Relaxed structures: CdAt2

In CdAt2, a fraction x of the Cd atoms was replaced by Zn. Every composition used one cell of 12 atoms with 4 of these sites, and the atoms and the lattice relaxed.

CdAt2 (P-3m1), relaxed in rVV10 (our DFT code):
{"group": "P-3m1", "cell": {"a": 4.434, "c": 6.967}, "sites": [["At", "2d", "1/3", "2/3", 0.2604], ["Cd", "1a", 0, 0, 0]]}

CdAt2 (P-3m1), relaxed in rev-vdW-DF2 (CP2K):
{"group": "P-3m1", "cell": {"a": 4.432, "c": 7.122}, "sites": [["At", "2d", "1/3", "2/3", 0.7451], ["Cd", "1a", 0, 0, 0]]}

ZnCd3At8 (P-3m1), relaxed in rVV10 (our DFT code):
{"group": "P-3m1", "cell": {"a": 8.768, "c": 6.949}, "sites": [["At", "2d", "1/3", "2/3", 0.2665], ["At", "6i", 0.1615, 0.3229, 0.7448], ["Cd", "3e", 0, 0.5, 0], ["Zn", "1a", 0, 0, 0]]}

ZnCd3At8 (P-3m1), relaxed in r2SCAN+D3(BJ) (our DFT code):
{"group": "P-3m1", "cell": {"a": 8.636, "c": 7.061}, "sites": [["At", "2d", "1/3", "2/3", 0.7429], ["At", "6i", 0.1611, 0.3222, 0.2467], ["Cd", "3e", 0, 0.5, 0], ["Zn", "1a", 0, 0, 0]]}

ZnCdAt4 (P2/m), relaxed in HSE06+D3 (VASP):
{"group": "P2/m", "cell": {"a": 7.128, "b": 4.258, "c": 7.424, "beta": 90.31}, "sites": [["At", "2m", 0.2468, 0, 0.3222], ["At", "2n", 0.2379, 0.5, 0.8442], ["Cd", "1f", 0, 0.5, 0.5], ["Zn", "1a", 0, 0, 0]]}

ZnCdAt4 (P2/m), relaxed in rVV10 (our DFT code):
{"group": "P2/m", "cell": {"a": 6.928, "b": 4.327, "c": 7.539, "beta": 90.23}, "sites": [["At", "2m", 0.2608, 0, 0.3236], ["At", "2n", 0.2501, 0.5, 0.8431], ["Cd", "1f", 0, 0.5, 0.5], ["Zn", "1a", 0, 0, 0]]}

ZnCdAt4 (P2/m), relaxed in r2SCAN+D3(BJ) (our DFT code):
{"group": "P2/m", "cell": {"a": 7.029, "b": 4.256, "c": 7.422, "beta": 90.25}, "sites": [["At", "2m", 0.2516, 0, 0.3225], ["At", "2n", 0.2418, 0.5, 0.8439], ["Cd", "1f", 0, 0.5, 0.5], ["Zn", "1a", 0, 0, 0]]}

ZnCdAt4 (P2/m), relaxed in rev-vdW-DF2 (CP2K):
{"group": "P2/m", "cell": {"a": 7.069, "b": 4.324, "c": 7.539, "beta": 90.27}, "sites": [["At", "2m", 0.2545, 0, 0.3227], ["At", "2n", 0.2444, 0.5, 0.8439], ["Cd", "1f", 0, 0.5, 0.5], ["Zn", "1a", 0, 0, 0]]}

Zn3CdAt8 (P-3m1), relaxed in rVV10 (our DFT code):
{"group": "P-3m1", "cell": {"a": 8.579, "c": 6.905}, "sites": [["At", "2d", "1/3", "2/3", 0.755], ["At", "6i", 0.1714, 0.3429, 0.2553], ["Cd", "1a", 0, 0, 0], ["Zn", "3e", 0, 0.5, 0]]}

Zn3CdAt8 (P-3m1), relaxed in r2SCAN+D3(BJ) (our DFT code):
{"group": "P-3m1", "cell": {"a": 8.44, "c": 7.004}, "sites": [["At", "2d", "1/3", "2/3", 0.2372], ["At", "6i", 0.1717, 0.3435, 0.7536], ["Cd", "1a", 0, 0, 0], ["Zn", "3e", 0, 0.5, 0]]}

ZnAt2 (P-3m1), relaxed in rVV10 (our DFT code):
{"group": "P-3m1", "cell": {"a": 4.237, "c": 6.888}, "sites": [["At", "2d", "1/3", "2/3", 0.7501], ["Zn", "1a", 0, 0, 0]]}

ZnAt2 (P-3m1), relaxed in r2SCAN+D3(BJ) (our DFT code):
{"group": "P-3m1", "cell": {"a": 4.166, "c": 6.977}, "sites": [["At", "2d", "1/3", "2/3", 0.2415], ["Zn", "1a", 0, 0, 0]]}

ZnAt2 (P-3m1), relaxed in rev-vdW-DF2 (CP2K):
{"group": "P-3m1", "cell": {"a": 4.232, "c": 7.023}, "sites": [["At", "2d", "1/3", "2/3", 0.244], ["Zn", "1a", 0, 0, 0]]}
